Relaxed structures from a DFT study of the reaction W(CO)6 → W(CO)5* + CO (neutral ligand's displacement) on α-cristobalite SiO2(101) with 4.9 single silanols per nm²

They can include metastable forms and reference structures, such as a clean host or a free molecule. Learned potentials proposed many of the starting structures, and made any amorphous part.

A slab (C6H16O70Si32W), relaxed in r2SCAN+rVV10 with the first 40 atoms held:
125
Lattice="12.8567 0 0 -2.0524 12.6918 0 0 0 27.5" pbc="T T F"
H 7.08 2.814 6
H 3.353 5.987 6
H -0.375 9.16 6
H 8.755 12.333 6
H 1.73 0.184 6.474
H 10.859 3.357 6.474
H 7.132 6.53 6.474
H 3.405 9.703 6.474
O 5.86 1.102 7.332
O 2.133 4.275 7.332
O 11.262 7.448 7.332
O 7.535 10.621 7.332
Si 6.589 2.542 7.355
Si 2.862 5.715 7.355
Si -0.866 8.888 7.355
Si 8.264 12.061 7.355
Si 2.254 0.295 7.843
O 9.267 0.518 7.773
Si 11.383 3.467 7.843
O 5.539 3.691 7.773
Si 7.656 6.64 7.843
O 1.812 6.864 7.773
Si 3.929 9.813 7.843
O 10.941 10.037 7.773
O 0 2.816 7.898
O 9.129 5.989 7.898
O 5.402 9.162 7.898
O 1.675 12.335 7.898
Si 5.232 0.017 8.345
O 2.383 1.84 8.29
Si 1.505 3.19 8.345
O 11.512 5.013 8.29
Si 10.634 6.363 8.345
O 7.785 8.186 8.29
Si 6.907 9.536 8.345
O 4.058 11.358 8.29
O 7.806 2.577 8.414
O 4.078 5.75 8.414
O 0.351 8.923 8.414
O 9.481 12.096 8.414
Si 9.105 1.72 8.85
O 10.408 2.675 8.864
Si 5.379 4.892 8.855
O 6.681 5.848 8.863
Si 1.651 8.066 8.853
O 2.953 9.021 8.863
Si 10.78 11.237 8.852
O -0.775 12.194 8.863
O 5.252 0.654 9.826
O 1.51 3.822 9.83
O 10.64 7.004 9.823
O 6.932 10.185 9.819
O 8.909 1.144 10.346
O 10.586 10.655 10.346
O 5.197 4.328 10.359
O 1.465 7.495 10.353
O 5.483 8.501 11.215
O 1.719 11.7 11.238
Si 4.575 0.414 11.267
O 0.062 2.178 11.28
Si 0.85 3.593 11.282
O 9.224 5.334 11.277
Si 9.982 6.766 11.272
Si 6.255 9.925 11.253
O 3.576 1.635 11.605
O -0.157 4.808 11.625
O 8.949 7.959 11.61
O 5.219 11.118 11.586
Si 9.384 1.341 11.88
Si 5.668 4.535 11.898
Si 1.943 7.713 11.886
Si 11.059 10.861 11.882
O 10.854 0.728 12.122
O 7.141 3.929 12.146
O 3.414 7.104 12.135
O -0.326 10.25 12.127
O 9.5 2.899 12.282
O 5.785 6.1 12.282
O 2.063 9.281 12.255
O -1.677 12.428 12.251
O 5.732 0.406 12.398
Si 12.396 1.108 12.389
O 2.018 3.614 12.401
Si 8.688 4.29 12.403
O 11.159 6.821 12.379
Si 4.961 7.482 12.371
O 7.409 9.956 12.384
Si 1.214 10.649 12.372
Si 5.006 12.238 12.736
O 8.328 0.545 12.815
Si 3.343 2.755 12.755
O 4.61 3.755 12.838
Si -0.388 5.951 12.754
O 0.894 6.932 12.838
Si 8.727 9.094 12.751
O 10.01 10.073 12.827
O 5.186 8.203 13.818
O 1.426 11.329 13.838
O -0.269 1.745 13.876
O 8.914 4.943 13.879
H 0.634 1.736 14.219
O 2.994 2.036 14.173
H 9.826 4.929 14.207
O -0.775 5.285 14.184
H 6.087 8.15 14.169
O 8.363 8.388 14.173
H 2.314 11.257 14.209
O 4.714 11.513 14.168
H 4.996 10.594 14.257
H 3.414 1.19 14.359
H 8.785 7.548 14.379
H -0.355 4.47 14.472
O 8.233 11.8 14.801
O 6.704 2.166 14.882
C 7.726 12.52 15.528
C 7.512 1.767 15.586
O 10.887 3.413 16.107
C 10.176 2.564 16.397
W 8.9 1.057 16.915
C 5.553 12.222 17.354
O 4.829 11.365 17.571
C 10.241 0.367 18.299
C 8.062 2.232 18.366
O 8.934 12.681 19.079
O 7.6 2.883 19.185

A slab (C6H16O70Si32W), relaxed in r2SCAN+rVV10 with the first 40 atoms held:
125
Lattice="12.8567 0 0 -2.0524 12.6918 0 0 0 27.5" pbc="T T F"
H 7.08 2.814 6
H 3.353 5.987 6
H -0.375 9.16 6
H 8.755 12.333 6
H 1.73 0.184 6.474
H 10.859 3.357 6.474
H 7.132 6.53 6.474
H 3.405 9.703 6.474
O 5.86 1.102 7.332
O 2.133 4.275 7.332
O 11.262 7.448 7.332
O 7.535 10.621 7.332
Si 6.589 2.542 7.355
Si 2.862 5.715 7.355
Si -0.866 8.888 7.355
Si 8.264 12.061 7.355
Si 2.254 0.295 7.843
O 9.267 0.518 7.773
Si 11.383 3.467 7.843
O 5.539 3.691 7.773
Si 7.656 6.64 7.843
O 1.812 6.864 7.773
Si 3.929 9.813 7.843
O 10.941 10.037 7.773
O 0 2.816 7.898
O 9.129 5.989 7.898
O 5.402 9.162 7.898
O 1.675 12.335 7.898
Si 5.232 0.017 8.345
O 2.383 1.84 8.29
Si 1.505 3.19 8.345
O 11.512 5.013 8.29
Si 10.634 6.363 8.345
O 7.785 8.186 8.29
Si 6.907 9.536 8.345
O 4.058 11.358 8.29
O 7.806 2.577 8.414
O 4.078 5.75 8.414
O 0.351 8.923 8.414
O 9.481 12.096 8.414
Si 9.107 1.721 8.849
Si 10.775 11.236 8.848
O 10.409 2.676 8.863
Si 5.38 4.893 8.856
O 6.681 5.848 8.863
Si 1.65 8.066 8.853
O 2.953 9.021 8.865
O -0.774 12.188 8.866
O 5.258 0.625 9.84
O 1.52 3.819 9.832
O 10.655 7.013 9.817
O 6.93 10.185 9.819
O 8.923 1.149 10.346
O 10.536 10.648 10.331
O 5.204 4.331 10.362
O 1.458 7.503 10.357
O 9.258 5.308 11.242
O 5.501 8.494 11.22
Si 4.621 0.393 11.303
O 0.138 2.121 11.278
Si 0.885 3.558 11.29
Si 10.004 6.745 11.262
Si 6.274 9.918 11.263
O 1.744 11.689 11.303
O 3.628 1.621 11.635
O 8.955 7.918 11.616
O 5.241 11.105 11.619
O -0.15 4.745 11.651
Si 9.424 1.343 11.872
Si 5.696 4.536 11.895
Si 1.945 7.687 11.891
Si 11.055 10.809 11.853
O -0.33 10.161 11.995
O 10.895 0.722 12.091
O 7.171 3.928 12.126
O 3.425 7.087 12.105
O 9.542 2.899 12.282
O 5.806 6.099 12.286
O 2.044 9.245 12.32
O -1.653 12.365 12.26
O 5.784 0.381 12.424
Si 12.441 1.062 12.382
O 2.059 3.597 12.403
Si 8.719 4.284 12.384
O 11.184 6.791 12.366
Si 4.966 7.473 12.365
O 7.442 9.934 12.378
Si 1.177 10.607 12.36
O 8.377 0.56 12.816
Si 3.387 2.751 12.771
O 4.65 3.755 12.848
Si -0.377 5.908 12.758
O 0.915 6.878 12.84
Si 8.742 9.054 12.755
O 10.039 10.015 12.828
Si 5.072 12.232 12.774
O 8.943 4.967 13.849
O 5.141 8.191 13.82
O 1.301 11.331 13.817
O -0.231 1.698 13.87
H 0.674 1.703 14.211
O 3.043 2.05 14.199
H 9.855 4.954 14.178
O -0.783 5.272 14.196
H 6.04 8.203 14.177
O 8.382 8.345 14.176
O 4.959 11.547 14.239
H 8.716 7.453 14.323
H 4.781 10.6 14.268
H 3.54 1.258 14.428
H -0.375 4.458 14.506
H 1.193 10.787 14.6
O 8.35 11.805 14.76
O 6.829 2.201 14.905
C 7.835 12.509 15.498
C 7.636 1.777 15.595
O 11.039 3.369 16.153
C 10.313 2.525 16.424
W 9.018 1.027 16.911
C 5.652 12.197 17.321
O 4.919 11.347 17.529
C 10.348 0.294 18.281
C 8.196 2.185 18.382
O 9.034 12.584 19.056
O 7.745 2.829 19.212

A slab (C6H16O70Si32W), relaxed in r2SCAN+rVV10 with the first 40 atoms held:
125
Lattice="12.8567 0 0 -2.0524 12.6918 0 0 0 27.5" pbc="T T F"
H 7.08 2.814 6
H 3.353 5.987 6
H -0.375 9.16 6
H 8.755 12.333 6
H 1.73 0.184 6.474
H 10.859 3.357 6.474
H 7.132 6.53 6.474
H 3.405 9.703 6.474
O 5.86 1.102 7.332
O 2.133 4.275 7.332
O 11.262 7.448 7.332
O 7.535 10.621 7.332
Si 6.589 2.542 7.355
Si 2.862 5.715 7.355
Si -0.866 8.888 7.355
Si 8.264 12.061 7.355
Si 2.254 0.295 7.843
O 9.267 0.518 7.773
Si 11.383 3.467 7.843
O 5.539 3.691 7.773
Si 7.656 6.64 7.843
O 1.812 6.864 7.773
Si 3.929 9.813 7.843
O 10.941 10.037 7.773
O 0 2.816 7.898
O 9.129 5.989 7.898
O 5.402 9.162 7.898
O 1.675 12.335 7.898
Si 5.232 0.017 8.345
O 2.383 1.84 8.29
Si 1.505 3.19 8.345
O 11.512 5.013 8.29
Si 10.634 6.363 8.345
O 7.785 8.186 8.29
Si 6.907 9.536 8.345
O 4.058 11.358 8.29
O 7.806 2.577 8.414
O 4.078 5.75 8.414
O 0.351 8.923 8.414
O 9.481 12.096 8.414
Si 9.105 1.72 8.85
O 10.407 2.675 8.864
Si 5.379 4.892 8.855
O 6.681 5.848 8.863
Si 1.651 8.066 8.853
O 2.953 9.022 8.863
Si 10.78 11.237 8.852
O -0.775 12.194 8.863
O 5.252 0.655 9.826
O 1.509 3.823 9.83
O 10.638 7.005 9.823
O 6.932 10.185 9.819
O 8.908 1.14 10.344
O 10.589 10.653 10.345
O 5.199 4.327 10.359
O 1.466 7.494 10.353
O 5.482 8.505 11.217
O 1.719 11.704 11.24
Si 4.575 0.418 11.267
O 0.06 2.183 11.283
Si 0.85 3.597 11.283
O 9.223 5.338 11.282
Si 9.981 6.77 11.274
Si 6.255 9.928 11.253
O 3.577 1.64 11.604
O -0.156 4.814 11.625
O 8.95 7.965 11.613
O 5.218 11.121 11.585
Si 9.386 1.339 11.877
Si 5.671 4.536 11.897
Si 1.945 7.714 11.886
Si 11.063 10.863 11.881
O 10.855 0.726 12.118
O 7.142 3.929 12.147
O 3.416 7.105 12.137
O -0.323 10.252 12.129
O -1.672 12.431 12.245
O 9.503 2.899 12.272
O 5.788 6.102 12.278
O 2.067 9.283 12.251
O 5.734 0.412 12.398
Si 12.396 1.109 12.388
O 2.019 3.618 12.401
Si 8.69 4.288 12.405
O 11.159 6.827 12.379
Si 4.962 7.483 12.371
O 7.408 9.96 12.384
Si 1.217 10.65 12.372
Si 5.007 12.242 12.735
O 8.331 0.546 12.815
Si 3.344 2.759 12.755
O 4.611 3.759 12.838
Si -0.387 5.956 12.754
O 0.896 6.937 12.839
Si 8.728 9.102 12.751
O 10.012 10.079 12.826
O 5.19 8.199 13.82
O 1.431 11.326 13.84
O -0.272 1.739 13.877
O 8.92 4.929 13.884
H 0.632 1.733 14.22
O 2.995 2.041 14.173
H 9.835 4.927 14.202
O -0.778 5.293 14.184
H 6.09 8.146 14.17
O 8.362 8.404 14.177
H 2.321 11.258 14.207
O 4.712 11.519 14.168
H 5.002 10.603 14.262
H 3.423 1.201 14.366
H 8.816 7.59 14.413
H -0.345 4.491 14.487
O 8.248 11.817 14.801
O 6.733 2.2 14.87
C 7.74 12.537 15.528
C 7.538 1.799 15.576
O 10.938 3.408 16.128
C 10.212 2.568 16.41
W 8.913 1.076 16.912
C 5.548 12.251 17.334
O 4.817 11.397 17.54
C 10.222 0.364 18.316
C 8.075 2.262 18.355
O 8.894 12.661 19.107
O 7.616 2.922 19.167

A slab (C6H16O70Si32W), relaxed in r2SCAN+rVV10 with the first 40 atoms held:
125
Lattice="12.8567 0 0 -2.0524 12.6918 0 0 0 27.5" pbc="T T F"
H 7.08 2.814 6
H 3.353 5.987 6
H -0.375 9.16 6
H 8.755 12.333 6
H 1.73 0.184 6.474
H 10.859 3.357 6.474
H 7.132 6.53 6.474
H 3.405 9.703 6.474
O 5.86 1.102 7.332
O 2.133 4.275 7.332
O 11.262 7.448 7.332
O 7.535 10.621 7.332
Si 6.589 2.542 7.355
Si 2.862 5.715 7.355
Si -0.866 8.888 7.355
Si 8.264 12.061 7.355
Si 2.254 0.294 7.843
O 9.266 0.518 7.774
Si 11.383 3.467 7.843
O 5.539 3.691 7.774
Si 7.656 6.64 7.843
O 1.812 6.864 7.774
Si 3.929 9.813 7.843
O 10.942 10.037 7.774
O 0 2.816 7.898
O 9.129 5.989 7.898
O 5.402 9.162 7.898
O 1.675 12.335 7.898
Si 5.232 0.017 8.345
O 2.383 1.84 8.29
Si 1.505 3.19 8.345
O 11.512 5.013 8.29
Si 10.634 6.363 8.345
O 7.785 8.186 8.29
Si 6.907 9.536 8.345
O 4.058 11.358 8.29
O 7.806 2.577 8.414
O 4.078 5.75 8.414
O 0.351 8.923 8.414
O 9.48 12.096 8.414
Si 9.107 1.721 8.849
Si 10.775 11.237 8.848
O 10.409 2.676 8.864
Si 5.379 4.893 8.856
O 6.681 5.848 8.863
Si 1.65 8.066 8.854
O 2.953 9.021 8.865
O -0.774 12.188 8.866
O 5.259 0.625 9.841
O 1.521 3.823 9.831
O 10.657 7.015 9.816
O 6.929 10.185 9.819
O 8.924 1.15 10.347
O 10.536 10.648 10.331
O 5.204 4.331 10.363
O 1.457 7.503 10.357
O 9.258 5.309 11.235
O 5.501 8.495 11.224
Si 4.624 0.393 11.304
O 0.143 2.12 11.274
Si 0.887 3.558 11.288
Si 10.004 6.746 11.26
Si 6.275 9.919 11.264
O 1.75 11.688 11.306
O 3.628 1.619 11.636
O 8.955 7.918 11.615
O 5.242 11.107 11.623
O -0.151 4.743 11.651
Si 9.427 1.346 11.872
Si 5.697 4.536 11.896
Si 1.945 7.686 11.891
Si 11.056 10.809 11.853
O -0.329 10.161 11.993
O 10.898 0.726 12.091
O 7.173 3.93 12.127
O 3.424 7.085 12.104
O 9.544 2.903 12.282
O 5.806 6.099 12.287
O 2.043 9.243 12.321
O -1.652 12.365 12.26
O 5.787 0.386 12.425
Si 12.445 1.064 12.38
O 2.061 3.6 12.4
Si 8.721 4.287 12.381
O 11.183 6.789 12.364
Si 4.964 7.473 12.367
O 7.444 9.936 12.378
Si 1.178 10.606 12.361
O 8.382 0.563 12.817
Si 3.388 2.751 12.77
O 4.653 3.752 12.849
Si -0.378 5.907 12.757
O 0.914 6.875 12.84
Si 8.743 9.053 12.755
O 10.042 10.013 12.828
Si 5.076 12.236 12.776
O 8.95 4.977 13.842
O 5.136 8.188 13.823
O 1.299 11.329 13.818
O -0.223 1.702 13.866
H 0.684 1.713 14.203
O 3.036 2.052 14.198
H 9.866 4.978 14.159
O -0.789 5.271 14.195
H 6.035 8.208 14.179
O 8.383 8.344 14.176
O 4.966 11.556 14.243
H 8.708 7.448 14.317
H 4.763 10.615 14.278
H 3.531 1.26 14.43
H -0.378 4.462 14.511
H 1.16 10.79 14.599
O 8.368 11.791 14.743
O 6.904 2.231 14.911
C 7.864 12.492 15.491
C 7.699 1.789 15.604
O 11.126 3.326 16.191
C 10.386 2.49 16.449
W 9.066 1.007 16.917
C 5.678 12.193 17.314
O 4.932 11.353 17.52
C 10.382 0.238 18.28
C 8.252 2.17 18.39
O 9.066 12.503 19.044
O 7.801 2.819 19.216

A slab (H16O64Si32), relaxed in r2SCAN+rVV10 with the first 40 atoms held:
112
Lattice="12.8567 0 0 -2.0524 12.6918 0 0 0 27.5" pbc="T T F"
H 7.08 2.814 6
H 3.353 5.987 6
H -0.375 9.16 6
H 8.755 12.333 6
H 1.73 0.184 6.474
H 10.859 3.357 6.474
H 7.132 6.53 6.474
H 3.405 9.703 6.474
O 5.86 1.102 7.332
O 2.133 4.275 7.332
O 11.262 7.448 7.332
O 7.535 10.621 7.332
Si 6.589 2.542 7.355
Si 2.862 5.715 7.355
Si -0.866 8.888 7.355
Si 8.264 12.061 7.355
Si 2.254 0.294 7.843
O 9.266 0.518 7.774
Si 11.383 3.467 7.843
O 5.539 3.691 7.774
Si 7.656 6.64 7.843
O 1.812 6.864 7.774
Si 3.929 9.813 7.843
O 10.942 10.037 7.774
O 0 2.816 7.898
O 9.129 5.989 7.898
O 5.402 9.162 7.898
O 1.675 12.335 7.898
Si 5.232 0.017 8.345
O 2.383 1.84 8.29
Si 1.505 3.19 8.345
O 11.512 5.013 8.29
Si 10.634 6.363 8.345
O 7.785 8.186 8.29
Si 6.907 9.536 8.345
O 4.058 11.358 8.29
O 7.806 2.577 8.414
O 4.078 5.75 8.414
O 0.351 8.923 8.414
O 9.48 12.096 8.414
Si 5.374 4.892 8.846
Si 9.105 1.72 8.85
O 10.409 2.674 8.865
O 6.681 5.842 8.866
Si 1.651 8.065 8.854
O 2.953 9.021 8.863
Si 10.778 11.239 8.853
O -0.773 12.191 8.865
O 5.264 0.646 9.83
O 1.545 3.823 9.827
O 10.678 6.978 9.836
O 6.92 10.172 9.828
O 5.145 4.304 10.333
O 8.908 1.161 10.352
O 1.464 7.496 10.352
O 10.562 10.682 10.353
O 0.14 2.108 11.225
Si 4.634 0.369 11.283
Si 0.899 3.54 11.272
O 9.228 5.329 11.273
Si 10.05 6.727 11.298
O 5.543 8.481 11.279
Si 6.298 9.913 11.294
O 1.787 11.652 11.258
O 3.594 1.558 11.64
O -0.133 4.722 11.636
O 9.043 7.939 11.64
O 5.272 11.103 11.663
Si 5.691 4.492 11.842
Si 9.419 1.339 11.876
Si 1.973 7.671 11.881
Si 11.092 10.843 11.875
O 7.154 3.826 11.982
O -0.294 10.204 12.018
O 10.895 0.715 12.054
O 3.449 7.046 12.067
O 5.833 6.045 12.242
O 9.538 2.897 12.308
Si 8.669 4.257 12.342
O 2.083 9.228 12.301
O -1.629 12.402 12.304
O 5.795 0.386 12.403
Si 12.431 1.084 12.351
O 2.067 3.536 12.394
O 11.211 6.703 12.419
Si 4.986 7.42 12.376
O 7.49 9.936 12.385
Si 1.235 10.595 12.363
O 8.393 0.561 12.843
Si 3.408 2.712 12.751
O 4.672 3.713 12.837
Si -0.311 5.856 12.788
O 0.94 6.876 12.829
Si 8.796 9.07 12.772
Si 5.078 12.245 12.803
O 10.071 10.063 12.854
O 12.562 1.801 13.814
O 8.793 4.988 13.795
O 5.114 8.036 13.869
O 1.448 11.203 13.855
H 1.227 12.125 14.021
H 0.576 1.773 14.224
O 3.173 1.95 14.182
H -0.626 4.205 14.237
O -0.449 5.152 14.239
H 6 8.226 14.201
O 8.451 8.367 14.196
O 4.946 11.625 14.287
H 8.837 7.499 14.358
H 4.218 11.019 14.45
H 8.816 4.434 14.578
H 3.578 2.33 14.964

A slab (C5H16O69Si32W), relaxed in r2SCAN+rVV10 with the first 40 atoms held:
123
Lattice="12.8567 0 0 -2.0524 12.6918 0 0 0 27.5" pbc="T T F"
H 7.08 2.814 6
H 3.353 5.987 6
H -0.375 9.16 6
H 8.755 12.333 6
H 1.73 0.184 6.474
H 10.859 3.357 6.474
H 7.132 6.53 6.474
H 3.405 9.703 6.474
O 5.86 1.102 7.332
O 2.133 4.275 7.332
O 11.262 7.448 7.332
O 7.535 10.621 7.332
Si 6.589 2.542 7.355
Si 2.862 5.715 7.355
Si -0.866 8.888 7.355
Si 8.264 12.061 7.355
Si 2.254 0.295 7.843
O 9.267 0.518 7.773
Si 11.383 3.467 7.843
O 5.539 3.691 7.773
Si 7.656 6.64 7.843
O 1.812 6.864 7.773
Si 3.929 9.813 7.843
O 10.941 10.037 7.773
O 0 2.816 7.898
O 9.129 5.989 7.898
O 5.402 9.162 7.898
O 1.675 12.335 7.898
Si 5.232 0.017 8.345
O 2.383 1.84 8.29
Si 1.505 3.19 8.345
O 11.512 5.013 8.29
Si 10.634 6.363 8.345
O 7.785 8.186 8.29
Si 6.907 9.536 8.345
O 4.058 11.358 8.29
O 7.806 2.577 8.414
O 4.078 5.75 8.414
O 0.351 8.923 8.414
O 9.481 12.096 8.414
Si 9.1 1.717 8.849
Si 1.649 8.061 8.849
O 10.407 2.668 8.865
Si 5.38 4.893 8.85
O 6.68 5.851 8.862
O 2.949 9.022 8.865
Si 10.783 11.242 8.853
O -0.771 12.195 8.863
O 5.233 0.671 9.82
O 1.549 3.819 9.829
O 10.638 7.001 9.828
O 6.938 10.177 9.825
O 8.853 1.122 10.33
O 5.207 4.32 10.349
O 1.452 7.454 10.334
O 10.626 10.694 10.367
O 0.046 2.198 11.234
O 5.458 8.524 11.221
Si 4.587 0.462 11.277
Si 0.877 3.588 11.274
O 9.229 5.346 11.294
Si 10.004 6.767 11.293
Si 6.264 9.926 11.264
O 1.762 11.724 11.284
O 3.578 1.661 11.636
O -0.119 4.818 11.587
O 9.006 7.987 11.649
O 5.247 11.139 11.596
Si 9.385 1.316 11.846
Si 5.705 4.547 11.874
Si 1.948 7.663 11.86
Si 11.074 10.926 11.907
O 10.854 0.666 11.986
O 7.161 3.908 12.123
O 3.424 7.063 12.091
O 9.531 2.878 12.212
O 5.833 6.116 12.235
O 2.061 9.245 12.178
O -0.311 10.308 12.193
Si 12.356 1.149 12.339
Si 1.252 10.62 12.342
O -1.667 12.486 12.307
O 5.774 0.472 12.373
O 2.019 3.579 12.417
Si 8.712 4.262 12.393
O 11.188 6.789 12.393
Si 4.963 7.468 12.353
O 7.409 9.925 12.404
Si 5.018 12.269 12.731
O 8.364 0.537 12.842
Si 3.38 2.79 12.792
O 4.637 3.807 12.832
Si -0.361 5.913 12.758
O 0.912 6.916 12.847
Si 8.764 9.124 12.781
O 10.017 10.148 12.842
O 12.465 1.927 13.76
O 5.143 8.157 13.817
O 8.914 4.85 13.888
O 1.595 11.206 13.853
H 2.541 11.399 14
O 4.57 11.55 14.132
O 3.189 2.095 14.24
H 9.82 4.911 14.215
O -0.693 5.158 14.158
O 8.46 8.485 14.239
H -0.357 4.259 14.26
H 5.988 8.017 14.26
H 4.982 10.709 14.364
H 12.591 1.385 14.549
H 9.181 8.052 14.703
H 3.876 2.19 14.902
O -1.224 8.339 15.012
C -0.492 9.187 15.278
C -0.934 11.931 15.688
O -1.881 12.595 15.675
W 0.666 10.734 15.912
C 2.26 9.492 16.296
O 3.124 8.798 16.58
C 1.686 12.373 16.571
O 4.261 0.637 16.932
C 0.024 10.372 17.728
O -0.349 10.16 18.798

A slab (C5H16O69Si32W), relaxed in r2SCAN+rVV10 with the first 40 atoms held:
123
Lattice="12.8567 0 0 -2.0524 12.6918 0 0 0 27.5" pbc="T T F"
H 7.08 2.814 6
H 3.353 5.987 6
H -0.375 9.16 6
H 8.755 12.333 6
H 1.73 0.184 6.474
H 10.859 3.357 6.474
H 7.132 6.53 6.474
H 3.405 9.703 6.474
O 5.86 1.102 7.332
O 2.133 4.275 7.332
O 11.262 7.448 7.332
O 7.535 10.621 7.332
Si 6.589 2.542 7.355
Si 2.862 5.715 7.355
Si -0.866 8.888 7.355
Si 8.264 12.061 7.355
Si 2.254 0.295 7.843
O 9.267 0.518 7.773
Si 11.383 3.467 7.843
O 5.539 3.691 7.773
Si 7.656 6.64 7.843
O 1.812 6.864 7.773
Si 3.929 9.813 7.843
O 10.941 10.037 7.773
O 0 2.816 7.898
O 9.129 5.989 7.898
O 5.402 9.162 7.898
O 1.675 12.335 7.898
Si 5.232 0.017 8.345
O 2.383 1.84 8.29
Si 1.505 3.19 8.345
O 11.512 5.013 8.29
Si 10.634 6.363 8.345
O 7.785 8.186 8.29
Si 6.907 9.536 8.345
O 4.058 11.358 8.29
O 7.806 2.577 8.414
O 4.078 5.75 8.414
O 0.351 8.923 8.414
O 9.481 12.096 8.414
Si 9.102 1.721 8.842
O 10.41 2.669 8.867
Si 5.38 4.894 8.857
O 6.682 5.849 8.861
Si 1.65 8.067 8.856
O 2.954 9.02 8.864
Si 10.775 11.237 8.853
O -0.774 12.187 8.866
O 5.254 0.619 9.844
O 1.535 3.783 9.847
O 10.66 7.001 9.826
O 6.97 10.182 9.814
O 8.857 1.144 10.327
O 10.536 10.671 10.347
O 5.206 4.353 10.368
O 1.455 7.525 10.368
O 9.289 5.261 11.229
O 5.516 8.455 11.164
Si 6.288 9.875 11.231
Si 4.601 0.372 11.298
O 0.144 2.109 11.33
Si 0.923 3.53 11.319
Si 10.02 6.705 11.273
O 1.724 11.669 11.278
O 5.228 11.054 11.545
O -0.103 4.736 11.648
O 8.963 7.871 11.639
O 3.625 1.599 11.655
Si 9.4 1.303 11.838
Si 5.7 4.544 11.904
Si 1.935 7.704 11.906
Si 11.028 10.819 11.881
O 10.862 0.641 11.959
O -0.356 10.175 12.029
O 7.177 3.933 12.109
O 3.424 7.118 12.106
O 9.524 2.845 12.289
O 5.803 6.106 12.324
Si 4.969 7.482 12.348
O -1.703 12.363 12.342
O 5.778 0.323 12.416
Si 12.368 1.055 12.381
O 2.085 3.552 12.438
Si 8.73 4.251 12.378
O 11.193 6.74 12.386
O 2.018 9.258 12.358
O 7.425 9.897 12.376
Si 1.154 10.624 12.375
Si 5.07 12.179 12.687
O 8.376 0.488 12.792
Si 3.429 2.72 12.819
O 4.658 3.765 12.846
Si -0.351 5.877 12.769
Si 8.729 9.017 12.762
O 10.007 10.003 12.836
O 0.918 6.877 12.85
O 12.434 1.775 13.834
O 8.961 4.949 13.831
O 5.166 8.289 13.764
O 1.288 11.417 13.79
H 4.926 10.388 14.061
O 4.965 11.358 14.113
H 9.86 4.901 14.184
O -0.715 5.192 14.199
H 6.03 8.183 14.188
O 8.347 8.337 14.188
H 3.153 1.076 14.299
O 3.308 2.026 14.268
H -0.249 4.384 14.438
H 8.714 7.47 14.392
H 11.958 1.35 14.557
H 1.2 10.961 14.631
O 6.641 2.545 15.104
O 10.342 0.365 15.52
C 6.849 1.478 15.467
C 9.251 0.066 15.752
W 5.27 12.316 16.182
C 3.299 11.93 16.535
O 2.184 11.714 16.712
C 5.828 10.501 16.926
O 6.165 9.495 17.362
C 7.536 0.407 17.969
O 7.661 0.866 19.019

A slab (C5H16O69Si32W), relaxed in r2SCAN+rVV10 with the first 40 atoms held:
123
Lattice="12.8567 0 0 -2.0524 12.6918 0 0 0 27.5" pbc="T T F"
H 7.08 2.814 6
H 3.353 5.987 6
H -0.375 9.16 6
H 8.755 12.333 6
H 1.73 0.184 6.474
H 10.859 3.357 6.474
H 7.132 6.53 6.474
H 3.405 9.703 6.474
O 5.86 1.102 7.332
O 2.133 4.275 7.332
O 11.262 7.448 7.332
O 7.535 10.621 7.332
Si 6.589 2.542 7.355
Si 2.862 5.715 7.355
Si -0.866 8.888 7.355
Si 8.264 12.061 7.355
Si 2.254 0.295 7.843
O 9.267 0.518 7.773
Si 11.383 3.467 7.843
O 5.539 3.691 7.773
Si 7.656 6.64 7.843
O 1.812 6.864 7.773
Si 3.929 9.813 7.843
O 10.941 10.037 7.773
O 0 2.816 7.898
O 9.129 5.989 7.898
O 5.402 9.162 7.898
O 1.675 12.335 7.898
Si 5.232 0.017 8.345
O 2.383 1.84 8.29
Si 1.505 3.19 8.345
O 11.512 5.013 8.29
Si 10.634 6.363 8.345
O 7.785 8.186 8.29
Si 6.907 9.536 8.345
O 4.058 11.358 8.29
O 7.806 2.577 8.414
O 4.078 5.75 8.414
O 0.351 8.923 8.414
O 9.481 12.096 8.414
Si 9.107 1.721 8.851
O 10.408 2.675 8.864
Si 5.378 4.894 8.859
O 6.682 5.847 8.863
Si 1.649 8.067 8.855
O 2.954 9.019 8.864
Si 10.775 11.237 8.851
O -0.773 12.187 8.865
O 5.253 0.62 9.844
O 1.529 3.821 9.828
O 10.647 7 9.826
O 6.963 10.175 9.817
O 10.534 10.662 10.339
O 8.92 1.151 10.351
O 5.187 4.356 10.371
O 1.444 7.522 10.364
O 0.105 2.121 11.234
O 9.222 5.305 11.239
O 5.495 8.469 11.184
Si 6.272 9.889 11.235
Si 4.59 0.371 11.293
Si 0.868 3.551 11.272
Si 9.987 6.733 11.27
O 1.721 11.664 11.271
O 5.221 11.083 11.528
O 3.608 1.599 11.639
O -0.163 4.746 11.613
O 8.955 7.924 11.622
Si 9.406 1.343 11.885
Si 5.656 4.543 11.915
Si 1.909 7.699 11.906
Si 11.027 10.834 11.87
O -0.365 10.177 12.037
O 10.878 0.74 12.121
O 7.132 3.939 12.134
O 3.397 7.115 12.111
O 9.488 2.897 12.304
O 5.758 6.103 12.341
O -1.675 12.389 12.277
O 5.759 0.339 12.421
Si 12.429 1.094 12.38
O 2.028 3.575 12.398
Si 8.68 4.292 12.393
O 11.157 6.756 12.387
Si 4.939 7.49 12.36
O 2 9.252 12.358
O 7.404 9.924 12.384
Si 1.148 10.625 12.376
Si 5.058 12.195 12.685
O 8.356 0.513 12.802
Si 3.354 2.729 12.777
O 4.608 3.743 12.846
Si -0.393 5.876 12.754
O 0.885 6.866 12.838
Si 8.719 9.055 12.761
O 9.99 10.052 12.834
O -0.206 1.793 13.832
O 8.905 5 13.841
O 5.127 8.296 13.776
O 1.301 11.426 13.781
H 4.891 10.377 14.022
O 4.934 11.346 14.092
H 0.678 1.716 14.213
O 3.009 2.019 14.197
H 9.795 4.93 14.212
O -0.755 5.171 14.173
H 5.982 8.185 14.217
O 8.352 8.358 14.182
H 3.431 1.175 14.391
H -0.362 4.313 14.367
H 8.716 7.486 14.371
H 1.193 10.997 14.634
O 6.547 2.472 15.164
C 6.758 1.401 15.523
O 10.268 0.03 15.651
C 7.102 12.543 15.851
W 5.109 12.219 16.212
C 3.141 11.859 16.487
O 2.016 11.64 16.627
C 5.556 10.361 16.924
O 5.813 9.321 17.335
C 7.325 0.256 18.027
O 7.421 0.685 19.093
